Relaxed point defects in In2O3 (Ia-3)

Each is one defect in a periodic cell, named by the atoms that it adds and removes. Nearby atoms may have rearranged, and its site needn't be the most stable one. Unless it was free, the lattice is the bulk crystal's, which may come from another functional.

Ru in place of one In atom (In31O48Ru, charge +1, atomic moments summing to 1.9 μB), relaxed in HSE06:
80
Lattice="0 0 -10.1578 0 10.1578 0 10.1578 0 0" pbc="T T T"
In 7.625 2.184 -10.151
In 2.529 2.875 -10.139
O 8.833 8.891 -9.301
O 3.673 1.349 -9.202
O 6.512 3.735 -9.189
O 1.418 6.453 -9.188
O 9.297 1.322 -8.894
O 0.957 3.674 -8.81
O 8.807 6.098 -8.75
O 6.05 6.519 -8.827
O 4.059 8.748 -8.811
O 1.267 9.297 -8.836
O 6.455 0.972 -8.742
O 3.728 4.11 -8.736
In 5.086 2.55 -7.96
In 0.01 7.626 -7.977
In 2.874 0.02 -7.629
In 2.199 5.086 -7.609
In 7.275 5.094 -7.622
In 7.974 10.147 -7.627
In 0.019 2.53 -7.285
In 5.063 7.619 -7.279
O 1.348 0.959 -6.486
O 8.822 4.107 -6.522
O 3.733 6.055 -6.498
O 9.186 8.738 -6.457
O 6.421 9.185 -6.516
O 4.11 1.424 -6.431
O 6.054 3.661 -6.426
O 0.971 6.512 -6.425
O 8.747 1.35 -6.1
O 6.495 6.424 -6.058
O 3.637 8.823 -6.053
O 1.423 3.729 -6.05
In 5.078 0 -5.082
In 10.157 0 -5.081
In 2.55 2.199 -5.073
In 7.618 2.882 -5.096
In 5.078 5.078 -5.082
In 10.157 5.078 -5.082
In 2.537 7.275 -5.067
In 7.606 7.958 -5.089
O 6.518 1.334 -4.11
O 3.66 3.734 -4.105
O 8.732 6.428 -4.113
O 1.409 8.807 -4.063
O 0.97 1.419 -3.705
O 9.184 3.645 -3.738
O 6.422 4.102 -3.664
O 4.101 6.496 -3.737
O 6.046 8.733 -3.732
O 8.807 9.198 -3.677
O 3.734 0.972 -3.647
O 1.332 6.05 -3.64
In 5.093 2.538 -2.884
In 10.136 7.627 -2.877
In 7.956 5.071 -2.553
In 2.181 0.01 -2.535
In 2.881 5.064 -2.541
In 7.282 10.137 -2.534
In 10.145 2.532 -2.185
In 5.069 7.607 -2.203
O 6.096 1.409 -1.352
O 1.348 4.059 -1.412
O 6.427 6.047 -1.427
O 9.198 6.484 -1.353
O 3.701 9.186 -1.421
O 8.888 0.86 -1.327
O 4.106 3.637 -1.336
O 0.859 8.834 -1.269
O 8.738 3.704 -0.974
O 3.644 6.422 -0.975
O 6.482 8.808 -0.962
O 1.322 1.266 -0.861
In 5.078 0 -0.003
Ru 10.156 -0.001 -0.004
In 5.077 5.078 -0.003
In 10.157 5.079 -0.002
In 7.626 7.282 -0.024
In 2.531 7.973 -0.012

Ru in place of one In atom (In31O48Ru, atomic moments summing to 1 μB), relaxed in HSE06:
80
Lattice="0 0 -10.1578 0 10.1578 0 10.1578 0 0" pbc="T T T"
In 7.635 2.177 -10.145
O 3.661 1.349 -9.201
O 6.504 3.734 -9.188
O 1.421 6.441 -9.194
O 8.787 8.848 -9.229
O 9.243 1.342 -8.859
O 0.956 3.667 -8.817
O 6.045 6.514 -8.819
O 4.072 8.742 -8.815
O 1.28 9.253 -8.806
O 6.429 0.973 -8.738
O 3.726 4.109 -8.741
O 8.808 6.067 -8.742
In 5.078 2.545 -7.966
In 0 7.64 -7.984
In 2.86 0.011 -7.642
In 2.189 5.085 -7.621
In 7.271 5.087 -7.623
In 7.978 10.14 -7.639
In 0.001 2.524 -7.295
In 5.065 7.624 -7.278
O 1.341 0.964 -6.501
O 8.815 4.107 -6.513
O 3.729 6.055 -6.504
O 6.418 9.188 -6.511
O 4.101 1.423 -6.432
O 6.046 3.66 -6.424
O 0.966 6.512 -6.431
O 9.183 8.732 -6.422
O 8.735 1.348 -6.079
O 1.416 3.733 -6.057
O 6.496 6.424 -6.053
O 3.638 8.823 -6.057
In 5.074 0.003 -5.082
In 10.153 0.003 -5.082
In 2.539 2.199 -5.082
In 7.618 2.884 -5.089
In 5.075 5.082 -5.082
In 10.153 5.082 -5.082
In 2.531 7.281 -5.075
In 7.61 7.965 -5.081
O 6.511 1.341 -4.107
O 3.654 3.74 -4.111
O 8.733 6.43 -4.106
O 1.414 8.816 -4.084
O 3.731 0.976 -3.653
O 0.966 1.432 -3.742
O 9.183 3.653 -3.733
O 6.419 4.109 -3.66
O 4.103 6.504 -3.739
O 6.047 8.741 -3.732
O 8.807 9.201 -3.663
O 1.334 6.058 -3.65
In 5.084 2.54 -2.885
In 10.146 7.641 -2.869
In 2.171 0.025 -2.524
In 2.878 5.077 -2.541
In 7.96 5.079 -2.543
In 7.288 10.153 -2.522
In 10.149 2.524 -2.179
In 5.072 7.62 -2.197
O 8.869 0.911 -1.358
O 1.342 4.098 -1.421
O 6.424 6.055 -1.422
O 3.72 9.191 -1.426
O 6.077 1.422 -1.348
O 4.104 3.65 -1.344
O 9.193 6.497 -1.347
O 0.906 8.822 -1.306
O 8.728 3.723 -0.97
O 3.645 6.43 -0.976
O 6.489 8.816 -0.963
O 1.362 1.317 -0.935
In 5.074 0.003 -0.003
Ru 10.154 0.003 -0.004
In 2.518 2.871 -0.001
In 5.075 5.082 -0.003
In 10.153 5.082 -0.002
In 7.631 7.294 -0.004
In 2.514 7.988 -0.019

Ru in place of one In atom (In31O48Ru, charge -1, atomic moments summing to 1.7 μB), relaxed in HSE06:
80
Lattice="0 0 -10.1578 0 10.1578 0 10.1578 0 0" pbc="T T T"
In 2.522 2.868 -10.155
In 7.633 2.178 -10.143
O 3.659 1.344 -9.2
O 6.507 3.736 -9.187
O 1.423 6.432 -9.19
O 8.807 8.861 -9.246
O 9.234 1.358 -8.856
O 0.959 3.662 -8.815
O 6.051 6.515 -8.822
O 4.082 8.74 -8.817
O 1.306 9.239 -8.813
O 6.429 0.968 -8.733
O 3.729 4.106 -8.737
O 8.813 6.078 -8.743
In 5.081 2.543 -7.965
In 0.015 7.639 -7.983
In 2.866 0.002 -7.636
In 2.194 5.083 -7.618
In 7.275 5.089 -7.624
In 7.981 10.145 -7.637
In 0.001 2.522 -7.292
In 5.069 7.621 -7.279
O 1.343 0.96 -6.498
O 8.817 4.107 -6.516
O 3.734 6.051 -6.502
O 6.423 9.185 -6.51
O 4.104 1.422 -6.431
O 6.05 3.659 -6.425
O 0.971 6.508 -6.427
O 9.188 8.732 -6.436
O 8.738 1.344 -6.075
O 1.421 3.73 -6.055
O 6.498 6.423 -6.053
O 3.644 8.818 -6.054
In 5.077 0 -5.082
In 10.156 0 -5.081
In 2.54 2.194 -5.077
In 7.62 2.882 -5.089
In 5.078 5.079 -5.081
In 10.157 5.078 -5.082
In 2.535 7.275 -5.073
In 7.615 7.964 -5.086
O 6.511 1.339 -4.109
O 3.657 3.734 -4.109
O 8.735 6.427 -4.108
O 1.417 8.813 -4.088
O 3.733 0.972 -3.652
O 0.967 1.425 -3.727
O 9.184 3.649 -3.736
O 6.421 4.106 -3.661
O 4.105 6.498 -3.737
O 6.051 8.735 -3.732
O 8.812 9.197 -3.665
O 1.338 6.05 -3.647
In 5.086 2.536 -2.884
In 10.155 7.634 -2.871
In 2.175 0.013 -2.526
In 2.88 5.069 -2.539
In 7.962 5.074 -2.545
In 7.289 10.155 -2.527
In 10.141 2.519 -2.18
In 5.074 7.614 -2.197
O 1.343 4.079 -1.419
O 6.426 6.051 -1.426
O 3.727 9.189 -1.43
O 8.849 0.919 -1.35
O 6.073 1.417 -1.346
O 4.104 3.642 -1.341
O 9.196 6.495 -1.347
O 0.922 8.799 -1.307
O 8.732 3.725 -0.973
O 3.649 6.422 -0.976
O 6.496 8.813 -0.963
O 1.348 1.296 -0.917
In 5.078 0 -0.002
Ru 10.156 0 -0.003
In -0.001 5.079 -0.003
In 5.078 5.078 -0.002
In 7.634 7.29 -0.007
In 2.522 7.979 -0.02

Ru in place of one In atom (In31O48Ru, charge +3, atomic moments summing to 2 μB), loosely relaxed in HSE06:
80
Lattice="0 0 -10.1578 0 10.1578 0 10.1578 0 0" pbc="T T T"
In 7.611 2.183 -10.151
In 2.543 2.891 -10.122
O 8.861 8.917 -9.364
O 3.691 1.36 -9.203
O 6.515 3.737 -9.184
O 1.411 6.492 -9.187
O 9.352 1.299 -8.919
O 1.237 9.361 -8.861
O 0.959 3.695 -8.796
O 8.803 6.118 -8.763
O 6.046 6.521 -8.824
O 4.037 8.76 -8.808
O 6.482 0.969 -8.744
O 3.732 4.119 -8.731
In 5.091 2.561 -7.959
In 0.007 7.61 -7.97
In 2.891 0.04 -7.623
In 2.207 5.093 -7.605
In 7.282 5.102 -7.631
In 7.97 10.152 -7.618
In 0.033 2.537 -7.277
In 5.042 7.615 -7.29
O 1.362 0.964 -6.467
O 8.828 4.111 -6.523
O 3.733 6.059 -6.489
O 9.181 8.745 -6.493
O 6.422 9.167 -6.512
O 4.126 1.428 -6.431
O 6.066 3.679 -6.43
O 0.974 6.504 -6.422
O 8.759 1.354 -6.117
O 6.486 6.427 -6.059
O 3.637 8.828 -6.05
O 1.425 3.728 -6.031
In 5.078 0 -5.081
In 10.156 0 -5.081
In 2.56 2.198 -5.073
In 7.619 2.878 -5.099
In -0.001 5.078 -5.082
In 5.077 5.078 -5.081
In 2.536 7.28 -5.064
In 7.596 7.959 -5.09
O 6.518 1.329 -4.113
O 3.669 3.73 -4.104
O 8.731 6.43 -4.132
O 1.396 8.803 -4.047
O 3.733 0.989 -3.65
O 0.975 1.412 -3.669
O 9.181 3.654 -3.741
O 6.422 4.099 -3.674
O 4.088 6.479 -3.733
O 6.03 8.728 -3.732
O 8.794 9.193 -3.695
O 1.327 6.046 -3.639
In 5.112 2.542 -2.874
In 10.122 7.62 -2.885
In 7.948 5.063 -2.557
In 2.185 0.004 -2.545
In 2.874 5.055 -2.532
In 7.264 10.117 -2.54
In 10.149 2.548 -2.193
In 5.064 7.597 -2.204
O 6.118 1.397 -1.355
O 1.352 4.039 -1.4
O 6.424 6.039 -1.432
O 9.196 6.462 -1.367
O 3.673 9.188 -1.419
O 8.919 0.797 -1.303
O 4.109 3.636 -1.338
O 0.805 8.857 -1.245
O 8.745 3.665 -0.976
O 3.64 6.42 -0.979
O 6.465 8.797 -0.96
O 1.293 1.24 -0.797
In 5.078 0 -0.003
Ru 10.156 0 -0.003
In 5.077 5.078 -0.002
In 10.157 5.079 -0.002
In 7.613 7.267 -0.041
In 2.544 7.974 -0.013

Ru in place of one In atom (In31O48Ru, charge -3), relaxed in HSE06:
80
Lattice="0 0 -10.1578 0 10.1578 0 10.1578 0 0" pbc="T T T"
In 7.65 2.167 -10.152
O 3.654 1.331 -9.202
O 6.507 3.726 -9.197
O 1.437 6.397 -9.198
O 8.773 8.822 -9.193
O 9.187 1.383 -8.836
O 0.967 3.646 -8.829
O 6.062 6.504 -8.827
O 4.108 8.727 -8.829
O 1.331 9.177 -8.779
O 6.406 0.962 -8.73
O 3.736 4.093 -8.744
O 8.824 6.046 -8.741
In 5.078 2.529 -7.97
In 0.015 7.64 -7.993
In 2.852 10.147 -7.656
In 7.988 10.138 -7.655
In 2.198 5.07 -7.63
In 7.283 5.072 -7.632
In -0.001 2.504 -7.316
In 5.082 7.618 -7.289
O 1.34 0.958 -6.514
O 8.821 4.092 -6.518
O 3.742 6.045 -6.514
O 6.429 9.182 -6.513
O 4.102 1.415 -6.432
O 6.054 3.646 -6.426
O 0.972 6.499 -6.434
O 9.192 8.717 -6.411
O 8.736 1.33 -6.061
O 1.424 3.729 -6.066
O 6.508 6.412 -6.059
O 3.65 8.813 -6.068
In 2.538 2.19 -5.09
In 7.627 2.871 -5.086
In 0.002 5.073 -5.087
In 5.082 5.073 -5.087
In 2.536 7.275 -5.087
In 7.625 7.956 -5.083
In 0.003 10.152 -5.087
In 5.082 10.151 -5.087
O 6.513 1.333 -4.107
O 3.654 3.734 -4.115
O 8.739 6.418 -4.107
O 1.427 8.815 -4.113
O 0.97 1.429 -3.762
O 3.734 0.964 -3.661
O 9.191 3.648 -3.739
O 6.42 4.1 -3.659
O 1.341 6.053 -3.655
O 4.11 6.5 -3.748
O 6.061 8.73 -3.742
O 8.824 9.188 -3.659
In 5.081 2.527 -2.885
In 0.007 7.642 -2.857
In 2.176 0.008 -2.52
In 2.88 5.073 -2.541
In 7.964 5.076 -2.543
In 7.31 10.156 -2.518
In 10.146 2.505 -2.181
In 5.084 7.616 -2.203
O 8.832 0.967 -1.396
O 1.34 4.099 -1.433
O 6.426 6.053 -1.429
O 3.757 9.183 -1.443
O 6.056 1.419 -1.344
O 4.101 3.641 -1.347
O 9.197 6.501 -1.345
O 0.975 8.766 -1.336
O 1.39 1.322 -0.982
O 8.725 3.749 -0.976
O 3.655 6.419 -0.978
O 6.51 8.815 -0.972
In 2.513 2.843 -0.013
In 0.002 5.073 -0.008
In 5.081 5.073 -0.008
In 7.65 7.302 -0.003
In 2.514 7.978 -0.022
Ru 0.002 10.153 -0.006
In 5.082 10.151 -0.008

Mn in place of one In atom (In31MnO48, charge +3, atomic moments summing to 1.2 μB), loosely relaxed in HSE06:
80
Lattice="0 0 -10.1578 0 10.1578 0 10.1578 0 0" pbc="T T T"
In 2.55 7.974 -10.137
In 5.164 10.097 -10.143
O 6.509 3.735 -9.171
O 1.431 6.477 -9.162
O 8.796 8.829 -9.177
O 3.174 1.206 -8.984
O 6.045 6.51 -8.862
O 9.156 1.425 -8.826
O 0.948 3.717 -8.822
O 6.342 0.981 -8.731
O 3.745 4.009 -8.725
O 8.811 6.07 -8.732
O 4.02 8.915 -8.595
O 1.442 9.276 -8.616
In 5.141 2.581 -7.907
In 10.153 7.608 -7.925
Mn 2.748 -0.001 -7.619
In 7.967 -0.001 -7.621
In 2.201 5.078 -7.621
In 7.302 5.078 -7.621
In 10.153 2.55 -7.316
In 5.142 7.575 -7.336
O 1.443 0.88 -6.622
O 4.018 1.242 -6.648
O 8.81 4.087 -6.509
O 3.745 6.148 -6.518
O 6.341 9.174 -6.511
O 6.043 3.645 -6.38
O 0.949 6.439 -6.419
O 9.153 8.731 -6.415
O 3.177 8.956 -6.249
O 8.797 1.328 -6.065
O 1.431 3.679 -6.08
O 6.51 6.42 -6.071
In 5.162 0.057 -5.098
In 2.549 2.183 -5.103
In 7.659 2.882 -5.069
In 10.142 5.043 -5.076
In 5.107 5.095 -5.056
In 2.476 7.165 -5.065
In 7.627 7.936 -5.055
In 0.015 10.133 -5.084
O 1.515 8.82 -4.159
O 6.536 1.351 -4.115
O 3.673 3.72 -4.131
O 8.746 6.41 -4.102
O 3.771 0.938 -3.759
O 1.016 1.392 -3.747
O 9.205 3.639 -3.743
O 6.436 4.107 -3.652
O 4.098 6.514 -3.747
O 6.042 8.748 -3.75
O 8.854 9.17 -3.65
O 1.325 6.031 -3.64
In 5.104 2.553 -2.887
In 0.011 7.612 -2.865
In 2.25 0 -2.542
In 7.312 -0.001 -2.542
In 2.892 5.078 -2.542
In 7.975 5.078 -2.542
In 0.01 2.544 -2.218
In 5.104 7.603 -2.197
O 8.852 0.985 -1.433
O 1.326 4.126 -1.444
O 6.437 6.049 -1.431
O 6.042 1.408 -1.334
O 4.097 3.642 -1.337
O 9.206 6.517 -1.341
O 1.017 8.764 -1.337
O 3.772 9.219 -1.326
O 8.745 3.747 -0.982
O 3.674 6.437 -0.954
O 6.537 8.804 -0.969
O 1.513 1.338 -0.928
In 0.015 0.024 0
In 7.627 2.22 -0.028
In 2.474 2.991 -0.019
In 5.106 5.061 -0.029
In 10.143 5.114 -0.008
In 7.66 7.274 -0.015

Mn in place of one In atom (In31MnO48, charge +2, atomic moments summing to 2 μB), loosely relaxed in HSE06:
80
Lattice="0 0 -10.1578 0 10.1578 0 10.1578 0 0" pbc="T T T"
In 2.489 2.902 -10.149
In 2.569 7.981 -10.142
In 5.107 10.137 -10.145
O 6.483 3.727 -9.172
O 1.421 6.487 -9.165
O 8.818 8.819 -9.179
O 3.422 1.162 -8.961
O 9.184 1.421 -8.824
O 0.956 3.7 -8.821
O 6.022 6.515 -8.841
O 6.395 0.978 -8.734
O 3.723 4.022 -8.729
O 8.799 6.059 -8.733
O 4.054 8.882 -8.714
O 1.513 9.306 -8.587
In 5.089 2.526 -7.923
In 10.152 7.602 -7.933
Mn 2.84 -0.001 -7.621
In 7.975 0 -7.62
In 2.197 5.078 -7.62
In 7.264 5.077 -7.621
In 10.153 2.554 -7.309
In 5.088 7.63 -7.318
O 1.513 0.851 -6.653
O 4.053 1.273 -6.529
O 8.799 4.097 -6.508
O 3.724 6.135 -6.513
O 6.395 9.178 -6.508
O 6.02 3.641 -6.399
O 0.956 6.456 -6.421
O 9.183 8.735 -6.418
O 3.42 8.995 -6.281
O 8.819 1.338 -6.061
O 1.421 3.67 -6.077
O 6.484 6.428 -6.069
In 5.108 0.019 -5.096
In 2.569 2.175 -5.1
In 7.634 2.881 -5.078
In 5.085 5.101 -5.065
In 10.145 5.052 -5.073
In 2.49 7.253 -5.092
In 7.616 7.942 -5.066
In 0.016 10.126 -5.081
O 6.519 1.345 -4.121
O 3.661 3.736 -4.124
O 8.737 6.414 -4.108
O 1.457 8.804 -4.106
O 0.998 1.398 -3.781
O 4.082 6.536 -3.759
O 6.027 8.744 -3.754
O 3.758 0.959 -3.698
O 9.19 3.644 -3.741
O 6.422 4.11 -3.657
O 1.331 6.039 -3.661
O 8.827 9.174 -3.654
In 5.09 2.548 -2.886
In 0.003 7.612 -2.866
In 2.231 -0.001 -2.542
In 2.874 5.079 -2.542
In 7.961 5.078 -2.542
In 7.285 10.157 -2.542
In 0.003 2.545 -2.218
In 5.09 7.608 -2.198
O 8.827 0.983 -1.43
O 1.332 4.117 -1.423
O 6.422 6.047 -1.426
O 3.758 9.198 -1.387
O 6.028 1.412 -1.33
O 4.082 3.621 -1.325
O 9.191 6.513 -1.343
O 0.998 8.759 -1.303
O 1.458 1.351 -0.979
O 8.736 3.743 -0.977
O 3.661 6.421 -0.96
O 6.518 8.811 -0.962
In 0.016 0.03 -0.004
In 7.617 2.214 -0.017
In 5.085 5.055 -0.018
In 10.145 5.104 -0.011
In 7.635 7.275 -0.005

Mn in place of one In atom (In31MnO48, charge +1, atomic moments summing to 2.9 μB), relaxed in HSE06:
80
Lattice="0 0 -10.1578 0 10.1578 0 10.1578 0 0" pbc="T T T"
In 7.627 7.289 -10.152
In 0.039 0.032 -10.141
In 5.072 0.027 -10.147
In 2.509 2.879 -10.144
In 2.557 7.999 -10.128
O 6.487 3.737 -9.182
O 1.423 6.472 -9.172
O 8.81 8.825 -9.181
O 3.473 1.246 -9.049
O 9.19 1.425 -8.818
O 0.959 3.691 -8.82
O 6.014 6.531 -8.825
O 6.412 0.985 -8.741
O 3.729 4.07 -8.737
O 8.8 6.066 -8.732
O 4.067 8.913 -8.693
O 1.508 9.285 -8.617
In 5.063 2.525 -7.96
In 0.023 7.626 -7.944
Mn 2.918 0 -7.621
In 2.196 5.078 -7.62
In 7.263 5.079 -7.62
In 7.971 10.157 -7.621
In 0.024 2.531 -7.298
In 5.064 7.631 -7.281
O 1.51 0.871 -6.625
O 4.067 1.243 -6.549
O 8.801 4.089 -6.51
O 3.73 6.086 -6.505
O 6.413 9.172 -6.499
O 6.014 3.624 -6.416
O 0.959 6.466 -6.422
O 9.19 8.732 -6.423
O 3.473 8.91 -6.192
O 8.811 1.332 -6.061
O 1.423 3.684 -6.069
O 6.487 6.419 -6.058
In 2.558 2.158 -5.113
In 7.626 2.868 -5.089
In 5.077 5.084 -5.073
In 10.148 5.056 -5.079
In 2.51 7.277 -5.098
In 7.622 7.947 -5.07
In 0.038 10.124 -5.101
In 5.072 10.129 -5.094
O 6.498 1.331 -4.133
O 3.655 3.718 -4.134
O 8.736 6.413 -4.106
O 1.43 8.801 -4.082
O 0.985 1.406 -3.785
O 3.744 0.951 -3.697
O 9.182 3.645 -3.743
O 6.421 4.103 -3.663
O 1.335 6.041 -3.664
O 4.089 6.517 -3.744
O 6.03 8.73 -3.74
O 8.818 9.181 -3.662
In 5.08 2.542 -2.898
In 0 7.617 -2.866
In 2.204 -0.001 -2.542
In 2.875 5.078 -2.542
In 7.956 5.078 -2.542
In 7.28 10.157 -2.541
In 0 2.54 -2.219
In 5.08 7.615 -2.186
O 8.819 0.976 -1.422
O 1.336 4.115 -1.419
O 6.421 6.053 -1.419
O 3.744 9.205 -1.388
O 6.03 1.426 -1.343
O 4.088 3.64 -1.339
O 9.182 6.512 -1.341
O 0.984 8.75 -1.3
O 1.431 1.355 -1.002
O 8.736 3.743 -0.978
O 3.655 6.439 -0.95
O 6.497 8.825 -0.949
In 7.622 2.209 -0.013
In 5.077 5.072 -0.01
In 10.148 5.1 -0.006

Mn in place of one In atom (In31MnO48, atomic moments summing to 3.9 μB), loosely relaxed in HSE06:
80
Lattice="0 0 -10.1578 0 10.1578 0 10.1578 0 0" pbc="T T T"
In 0.022 0.024 -10.152
In 5.076 5.089 -10.156
In 5.056 0.035 -10.139
In 7.618 7.289 -10.147
In 2.556 7.999 -10.126
O 3.642 1.372 -9.218
O 6.491 3.744 -9.189
O 1.414 6.463 -9.177
O 8.784 8.819 -9.186
O 9.195 1.427 -8.822
O 0.966 3.677 -8.824
O 6.017 6.542 -8.812
O 6.439 0.978 -8.741
O 3.73 4.126 -8.742
O 8.798 6.057 -8.733
O 4.018 8.882 -8.706
O 1.415 9.27 -8.654
In 5.043 2.513 -7.976
In 0.013 7.623 -7.95
In 7.972 0 -7.621
In 2.193 5.078 -7.62
In 7.253 5.078 -7.619
Mn 2.797 10.143 -7.622
In 0.017 2.529 -7.293
In 5.043 7.644 -7.262
O 1.425 0.878 -6.595
O 4.034 1.287 -6.523
O 8.802 4.098 -6.509
O 3.73 6.033 -6.498
O 6.439 9.178 -6.5
O 6.021 3.62 -6.429
O 0.967 6.478 -6.418
O 9.194 8.728 -6.421
O 8.788 1.337 -6.057
O 1.415 3.69 -6.066
O 6.492 6.413 -6.052
O 3.639 8.79 -6.025
In 2.563 2.155 -5.121
In 7.62 2.868 -5.095
In 5.077 5.068 -5.084
In 10.155 5.062 -5.082
In 2.545 7.264 -5.071
In 7.616 7.952 -5.074
In 0.025 10.131 -5.092
In 5.059 10.127 -5.103
O 6.494 1.33 -4.14
O 3.654 3.713 -4.136
O 8.739 6.416 -4.107
O 1.419 8.801 -4.081
O 0.982 1.414 -3.781
O 3.741 0.96 -3.673
O 9.184 3.648 -3.743
O 6.429 4.101 -3.667
O 1.342 6.04 -3.659
O 4.116 6.484 -3.719
O 6.05 8.729 -3.725
O 8.816 9.182 -3.657
In 5.081 2.537 -2.901
In 0.002 7.617 -2.87
In 2.201 0 -2.543
In 7.27 0 -2.541
In 2.889 5.077 -2.542
In 7.958 5.078 -2.542
In 0.004 2.537 -2.217
In 5.08 7.621 -2.182
O 8.816 0.975 -1.428
O 6.051 1.429 -1.358
O 4.116 3.674 -1.364
O 1.343 4.116 -1.425
O 6.429 6.056 -1.415
O 3.739 9.196 -1.405
O 9.184 6.508 -1.341
O 0.98 8.742 -1.307
O 1.419 1.354 -1.004
O 8.739 3.74 -0.978
O 3.654 6.444 -0.947
O 6.49 8.828 -0.941
In 7.616 2.205 -0.009
In 2.545 2.891 -0.012
In 10.153 5.092 -0.003

Mn in place of one In atom (In31MnO48, charge +4, atomic moments summing to 3.8 μB), loosely relaxed in HSE06:
80
Lattice="0 0 -10.1578 0 10.1578 0 10.1578 0 0" pbc="T T T"
In 0.036 0.04 -10.152
In 10.126 5.124 -10.073
In 7.68 7.328 -10.119
In 2.549 7.993 -10.135
In 5.092 10.148 -10.104
In 2.503 2.795 -10.05
O 6.492 3.727 -9.178
O 1.429 6.475 -9.17
O 8.833 8.841 -9.17
O 3.469 1.204 -9.038
O 0.994 3.698 -8.854
O 6.067 6.497 -8.92
O 9.197 1.439 -8.837
O 6.413 0.972 -8.72
O 3.759 4.032 -8.687
O 8.812 6.092 -8.698
O 1.506 9.319 -8.663
O 4.061 8.878 -8.583
In 5.108 2.515 -7.907
In 0.05 7.648 -7.922
Mn 2.86 0.058 -7.664
In 2.224 5.091 -7.617
In 7.303 5.054 -7.627
In 7.987 10.148 -7.626
In 0.047 2.524 -7.326
In 5.186 7.576 -7.347
O 1.502 0.911 -6.68
O 4.068 1.24 -6.532
O 8.83 4.058 -6.54
O 3.755 6.181 -6.53
O 6.378 9.164 -6.488
O 0.962 6.445 -6.425
O 9.181 8.719 -6.418
O 6.058 3.629 -6.328
O 3.218 8.966 -6.252
O 8.834 1.294 -6.09
O 1.439 3.695 -6.083
O 6.526 6.399 -6.082
In 7.698 2.803 -5.16
In 5.162 0.069 -5.087
In 2.565 2.18 -5.117
In 10.141 5.043 -5.104
In 5.07 5.126 -5.089
In 2.454 7.203 -5.079
In 7.632 7.944 -5.06
In 0.042 10.102 -5.11
O 6.511 1.448 -4.084
O 3.687 3.735 -4.138
O 8.758 6.408 -4.101
O 1.481 8.81 -4.131
O 0.992 1.393 -3.816
O 9.116 3.621 -3.767
O 4.075 6.563 -3.781
O 3.752 0.941 -3.712
O 6.032 8.781 -3.743
O 8.825 9.181 -3.653
O 1.298 6.016 -3.625
O 6.269 4.286 -3.379
In 10.153 7.636 -2.86
In 5.009 2.516 -2.836
In 2.929 5.135 -2.592
In 8.075 5.085 -2.531
In 2.225 10.153 -2.549
In 7.27 10.153 -2.529
In 10.101 2.438 -2.281
In 5.051 7.646 -2.211
O 6.316 5.892 -1.595
O 1.318 4.122 -1.529
O 8.785 0.967 -1.416
O 6.006 1.415 -1.311
O 3.906 3.616 -1.311
O 9.166 6.515 -1.304
O 0.989 8.767 -1.329
O 3.747 9.215 -1.337
O 1.413 1.392 -1.028
O 8.845 3.74 -0.981
O 3.666 6.437 -0.963
O 6.49 8.752 -0.954
In 7.631 2.209 -0.001
In 5.034 5.038 -0.001
